Relaxed structures from a DFT study of Al(dmap)I adsorbed on Al/Ni-terminated NiAl(110)

They can include metastable forms and reference structures, such as a clean host or a free molecule. Learned potentials proposed many of the starting structures, and made any amorphous part.

A slab (Al33C5H12INNi32O), relaxed in rev-vdW-DF2 with the first 32 atoms held:
85
Lattice="9.9787 0 0 -3.3262 9.408 0 0 0 25" pbc="T T F"
Ni 0 0 6
Al 2.495 0 6
Ni 4.989 0 6
Al 7.484 0 6
Al -0.832 2.352 6
Ni 1.663 2.352 6
Al 4.158 2.352 6
Ni 6.652 2.352 6
Ni -1.663 4.704 6
Al 0.832 4.704 6
Ni 3.326 4.704 6
Al 5.821 4.704 6
Al -2.495 7.056 6
Ni 0 7.056 6
Al 2.495 7.056 6
Ni 4.989 7.056 6
Al 0.832 1.176 8.037
Ni 3.326 1.176 8.037
Al 5.821 1.176 8.037
Ni 8.316 1.176 8.037
Ni 0 3.528 8.037
Al 2.495 3.528 8.037
Ni 4.989 3.528 8.037
Al 7.484 3.528 8.037
Al -0.832 5.88 8.037
Ni 1.663 5.88 8.037
Al 4.158 5.88 8.037
Ni 6.653 5.88 8.037
Ni -1.663 8.232 8.037
Al 0.832 8.232 8.037
Ni 3.326 8.232 8.037
Al 5.821 8.232 8.037
Al 2.486 0.001 10.039
Ni 4.985 0.001 10.04
Ni 6.665 2.347 10.05
Ni 1.661 2.362 10.019
Ni -1.661 4.704 10.031
Ni 3.329 4.707 10.026
Al 5.817 4.704 10.043
Ni -0.003 7.06 10.027
Al 7.477 0.003 10.052
Al -0.831 2.357 10.053
Al 4.155 2.358 10.054
Al 0.832 4.712 10.059
Al -2.492 7.053 10.061
Al 2.494 7.054 10.063
Ni 5.001 7.077 10.072
Ni 6.609 9.386 10.076
Ni 3.308 1.173 11.968
Ni 8.268 1.199 12.02
Ni 0.005 3.545 11.981
Ni 4.986 3.544 11.973
Ni 1.655 5.88 11.992
Ni 6.653 5.85 11.967
Ni -1.647 8.239 11.965
Ni 3.326 8.255 11.97
Al 0.818 1.178 12.067
Al 5.783 1.199 12.148
Al 4.142 5.876 12.143
Al 2.495 3.531 12.152
Al 7.482 3.534 12.167
Al -0.836 5.889 12.167
Al 0.828 8.227 12.161
Al 5.867 8.171 12.35
Al 7.989 0.557 14.217
O 5.577 8.368 14.268
H 1.083 0.92 14.679
H 0.438 2.572 14.867
H -2.473 8.219 14.998
H 6.515 5.964 15.051
C 0.595 1.613 15.379
C 6.47 8.093 15.37
I 5.75 0.346 15.597
N 9.269 1.07 15.835
C 6.28 6.67 15.862
H 1.263 1.756 16.247
H 5.238 6.507 16.175
H 8.519 2.982 16.326
C 6.144 9.13 16.449
H 6.95 6.464 16.712
C 8.706 2.021 16.825
H 5.199 8.856 16.944
H 7.76 1.633 17.217
H -3.033 9.178 17.208
H -0.554 2.174 17.647

A slab (Al33C5H12INNi32O), relaxed in rev-vdW-DF2 with the first 32 atoms held:
85
Lattice="9.9787 0 0 -3.3262 9.408 0 0 0 25" pbc="T T F"
Ni 0 0 6
Al 2.495 0 6
Ni 4.989 0 6
Al 7.484 0 6
Al -0.832 2.352 6
Ni 1.663 2.352 6
Al 4.158 2.352 6
Ni 6.652 2.352 6
Ni -1.663 4.704 6
Al 0.832 4.704 6
Ni 3.326 4.704 6
Al 5.821 4.704 6
Al -2.495 7.056 6
Ni 0 7.056 6
Al 2.495 7.056 6
Ni 4.989 7.056 6
Al 0.832 1.176 8.037
Ni 3.326 1.176 8.037
Al 5.821 1.176 8.037
Ni 8.316 1.176 8.037
Ni 0 3.528 8.037
Al 2.495 3.528 8.037
Ni 4.989 3.528 8.037
Al 7.484 3.528 8.037
Al -0.832 5.88 8.037
Ni 1.663 5.88 8.037
Al 4.158 5.88 8.037
Ni 6.653 5.88 8.037
Ni -1.663 8.232 8.037
Al 0.832 8.232 8.037
Ni 3.326 8.232 8.037
Al 5.821 8.232 8.037
Al 7.482 0.004 10.047
Ni 6.653 2.348 10.029
Ni 1.663 2.361 10.028
Al 4.165 2.363 10.046
Al 0.822 4.714 10.044
Ni 3.323 4.711 10.019
Ni 8.307 4.701 10.036
Ni 4.982 7.054 10.028
Ni -3.318 9.391 10.047
Al 2.492 0.008 10.058
Al 9.144 2.349 10.054
Al 5.813 4.701 10.057
Al 7.478 7.046 10.056
Ni 0.001 7.099 10.089
Al 2.491 7.06 10.06
Ni 1.646 9.398 10.065
Ni 3.332 1.213 11.952
Ni 8.302 1.18 11.98
Ni -0.008 3.532 11.978
Ni 4.98 3.536 11.989
Ni 1.653 5.877 11.958
Ni 6.624 5.858 11.981
Ni 3.335 8.245 11.974
Ni -1.717 8.259 12.012
Al 0.811 1.186 12.125
Al 5.822 1.192 12.147
Al 2.487 3.55 12.13
Al -0.841 5.879 12.123
Al 7.475 3.522 12.164
Al 4.137 5.884 12.165
Al 5.797 8.235 12.153
Al 0.876 8.235 12.369
Al -1.32 8.216 14.272
O 0.526 8.218 14.284
H 3.132 1.611 14.566
H 4.939 0.415 15.01
H 1.438 1.949 14.992
H 3.099 7.859 15.053
C 2.393 1.569 15.38
C 1.218 8.855 15.377
I -2.117 6.135 15.669
N 2.214 0.174 15.859
C 2.366 7.991 15.863
H 2.727 2.21 16.215
H 1.998 7 16.168
H 0.189 0.478 16.384
C 0.164 9.088 16.464
H 2.874 8.468 16.716
C 1.125 0.167 16.868
H -0.063 8.133 16.963
H 3.85 0.404 17.216
H -2.324 8.563 17.271
H 1.363 0.874 17.68

A slab (Al33C5H12INNi32O), relaxed in rev-vdW-DF2 with the first 32 atoms held:
85
Lattice="9.9787 0 0 -3.3262 9.408 0 0 0 25" pbc="T T F"
Ni 0 0 6
Al 2.495 0 6
Ni 4.989 0 6
Al 7.484 0 6
Al -0.832 2.352 6
Ni 1.663 2.352 6
Al 4.158 2.352 6
Ni 6.652 2.352 6
Ni -1.663 4.704 6
Al 0.832 4.704 6
Ni 3.326 4.704 6
Al 5.821 4.704 6
Al -2.495 7.056 6
Ni 0 7.056 6
Al 2.495 7.056 6
Ni 4.989 7.056 6
Al 0.832 1.176 8.037
Ni 3.326 1.176 8.037
Al 5.821 1.176 8.037
Ni 8.316 1.176 8.037
Ni 0 3.528 8.037
Al 2.495 3.528 8.037
Ni 4.989 3.528 8.037
Al 7.484 3.528 8.037
Al -0.832 5.88 8.037
Ni 1.663 5.88 8.037
Al 4.158 5.88 8.037
Ni 6.653 5.88 8.037
Ni -1.663 8.232 8.037
Al 0.832 8.232 8.037
Ni 3.326 8.232 8.037
Al 5.821 8.232 8.037
Ni 0 0.007 10.029
Al 2.502 0.009 10.047
Ni 6.645 2.349 10.036
Ni 1.661 2.357 10.018
Al 9.138 2.36 10.043
Ni 3.321 4.701 10.028
Ni 5 7.041 10.047
Al 2.494 7.059 10.047
Ni 1.665 9.404 10.029
Al 4.152 2.349 10.057
Ni -1.66 4.746 10.09
Al 0.83 4.706 10.06
Al 5.816 4.695 10.058
Ni -0.016 7.044 10.065
Al -2.496 7.063 10.056
Al 4.155 9.405 10.055
Ni 3.32 1.182 11.989
Ni 8.309 1.18 11.979
Ni -0.009 3.519 11.957
Ni 4.963 3.506 11.983
Ni 1.676 5.891 11.972
Ni 6.605 5.913 12.012
Ni 3.315 8.235 11.98
Ni -1.657 8.262 11.953
Al 0.827 1.195 12.127
Al 7.474 3.528 12.123
Al 0.835 8.245 12.146
Al 5.801 8.243 12.133
Al 5.814 1.169 12.165
Al 2.477 3.529 12.163
Al 4.138 5.882 12.151
Al -0.781 5.875 12.366
O -1.127 5.85 14.279
Al 7.008 5.914 14.274
H -1.706 8.657 14.552
H 0.05 7.379 15.024
H 6.603 9.089 14.987
H 1.419 5.332 15.06
C -0.404 6.434 15.381
C -2.441 8.659 15.371
I 6.116 3.883 15.686
C 0.688 5.499 15.865
N 7.283 7.278 15.857
H 0.259 4.528 16.156
H -2.067 9.283 16.202
H 5.277 7.691 16.378
C -1.448 6.72 16.465
H 1.216 5.935 16.728
C 6.195 7.334 16.865
H -1.724 5.778 16.964
H -1.055 7.425 17.219
H 6.019 6.333 17.274
H 6.47 8.032 17.673

A slab (Al33C5H12INNi32O), relaxed in rev-vdW-DF2 with the first 32 atoms held:
85
Lattice="9.9787 0 0 -3.3262 9.408 0 0 0 25" pbc="T T F"
Ni 0 0 6
Al 2.495 0 6
Ni 4.989 0 6
Al 7.484 0 6
Al -0.832 2.352 6
Ni 1.663 2.352 6
Al 4.158 2.352 6
Ni 6.652 2.352 6
Ni -1.663 4.704 6
Al 0.832 4.704 6
Ni 3.326 4.704 6
Al 5.821 4.704 6
Al -2.495 7.056 6
Ni 0 7.056 6
Al 2.495 7.056 6
Ni 4.989 7.056 6
Al 0.832 1.176 8.037
Ni 3.326 1.176 8.037
Al 5.821 1.176 8.037
Ni 8.316 1.176 8.037
Ni 0 3.528 8.037
Al 2.495 3.528 8.037
Ni 4.989 3.528 8.037
Al 7.484 3.528 8.037
Al -0.832 5.88 8.037
Ni 1.663 5.88 8.037
Al 4.158 5.88 8.037
Ni 6.653 5.88 8.037
Ni -1.663 8.232 8.037
Al 0.832 8.232 8.037
Ni 3.326 8.232 8.037
Al 5.821 8.232 8.037
Ni 4.983 0.008 10.02
Al 7.478 0.009 10.037
Ni 1.667 2.353 10.025
Al 0.826 4.708 10.041
Ni 3.332 4.701 10.036
Al 5.815 4.708 10.043
Ni -0.009 7.051 10.032
Ni 4.987 7.057 10.047
Ni 6.648 9.405 10.021
Al -0.828 2.349 10.06
Al 4.161 2.359 10.063
Ni 6.66 2.401 10.086
Ni 8.296 4.682 10.067
Al 7.482 7.05 10.073
Al 2.481 7.064 10.055
Al -0.835 9.405 10.058
Ni 3.32 1.176 11.98
Ni 8.315 1.155 11.964
Ni 0.023 3.535 11.965
Ni 4.971 3.597 12.033
Ni 6.611 5.831 11.987
Ni 1.63 5.881 11.972
Ni -1.662 8.239 11.989
Ni 3.325 8.26 11.969
Al 0.832 1.175 12.137
Al 5.812 1.191 12.099
Al 2.489 3.538 12.144
Al 4.095 5.915 12.125
Al -0.849 5.888 12.152
Al 0.829 8.238 12.157
Al 5.83 8.229 12.152
Al 7.567 3.483 12.413
Al 5.52 4.297 14.192
O 7.265 3.714 14.355
H 3.973 1.591 14.549
H 8.723 1.344 14.672
H 6.243 1.348 14.96
H -0.311 2.768 15.172
C 8.818 2.125 15.444
C 3.89 2.071 15.535
H 2.993 2.706 15.534
C 7.549 2.945 15.549
I 5.191 6.563 15.502
C 6.321 2.071 15.79
N 5.085 2.914 15.795
H 3.794 1.3 16.319
H 9.029 1.642 16.411
H 7.661 3.683 16.366
H 6.393 1.505 16.735
C 4.917 3.53 17.137
H 4.034 4.178 17.133
H 5.787 4.144 17.392
H 4.79 2.731 17.887

A slab (Al33C5H12INNi32O), relaxed in rev-vdW-DF2 with the first 32 atoms held:
85
Lattice="9.9787 0 0 -3.3262 9.408 0 0 0 25" pbc="T T F"
Ni 0 0 6
Al 2.495 0 6
Ni 4.989 0 6
Al 7.484 0 6
Al -0.832 2.352 6
Ni 1.663 2.352 6
Al 4.158 2.352 6
Ni 6.652 2.352 6
Ni -1.663 4.704 6
Al 0.832 4.704 6
Ni 3.326 4.704 6
Al 5.821 4.704 6
Al -2.495 7.056 6
Ni 0 7.056 6
Al 2.495 7.056 6
Ni 4.989 7.056 6
Al 0.832 1.176 8.037
Ni 3.326 1.176 8.037
Al 5.821 1.176 8.037
Ni 8.316 1.176 8.037
Ni 0 3.528 8.037
Al 2.495 3.528 8.037
Ni 4.989 3.528 8.037
Al 7.484 3.528 8.037
Al -0.832 5.88 8.037
Ni 1.663 5.88 8.037
Al 4.158 5.88 8.037
Ni 6.653 5.88 8.037
Ni -1.663 8.232 8.037
Al 0.832 8.232 8.037
Ni 3.326 8.232 8.037
Al 5.821 8.232 8.037
Al 7.476 0.001 10.039
Ni 9.975 0.001 10.04
Ni 1.676 2.347 10.05
Ni 6.651 2.362 10.019
Ni -1.66 4.707 10.026
Al 0.828 4.704 10.043
Ni 3.328 4.704 10.031
Ni 4.987 7.059 10.027
Al 2.488 0.003 10.052
Al -0.834 2.358 10.054
Al 4.158 2.357 10.053
Al 5.822 4.712 10.059
Ni 0.012 7.077 10.072
Al 2.498 7.053 10.061
Al 7.483 7.053 10.063
Ni 1.62 9.386 10.076
Ni 3.28 1.2 12.02
Ni 8.298 1.173 11.968
Ni -0.003 3.544 11.973
Ni 4.994 3.545 11.981
Ni 1.664 5.85 11.967
Ni 6.645 5.879 11.992
Ni 3.343 8.239 11.964
Ni -1.663 8.255 11.97
Al 0.795 1.199 12.148
Al 5.808 1.178 12.066
Al -0.847 5.876 12.144
Al 2.493 3.535 12.167
Al 7.485 3.531 12.151
Al 4.154 5.889 12.167
Al 5.817 8.227 12.161
Al 0.879 8.171 12.35
Al 3.005 0.56 14.218
O 0.593 8.371 14.268
H 6.081 0.928 14.677
H 5.432 2.579 14.864
H 2.525 8.226 14.993
H 1.539 5.969 15.051
C 5.592 1.621 15.377
C 1.49 8.099 15.367
I 0.768 0.35 15.599
N 4.288 1.075 15.833
C 1.305 6.676 15.861
H 6.259 1.766 16.244
H 0.264 6.511 16.178
H 3.536 2.986 16.325
C 1.166 9.136 16.447
H 1.977 6.471 16.709
C 3.725 2.025 16.824
H 0.223 8.86 16.945
H 2.779 1.635 17.217
H 1.969 9.185 17.204
H 4.443 2.179 17.646
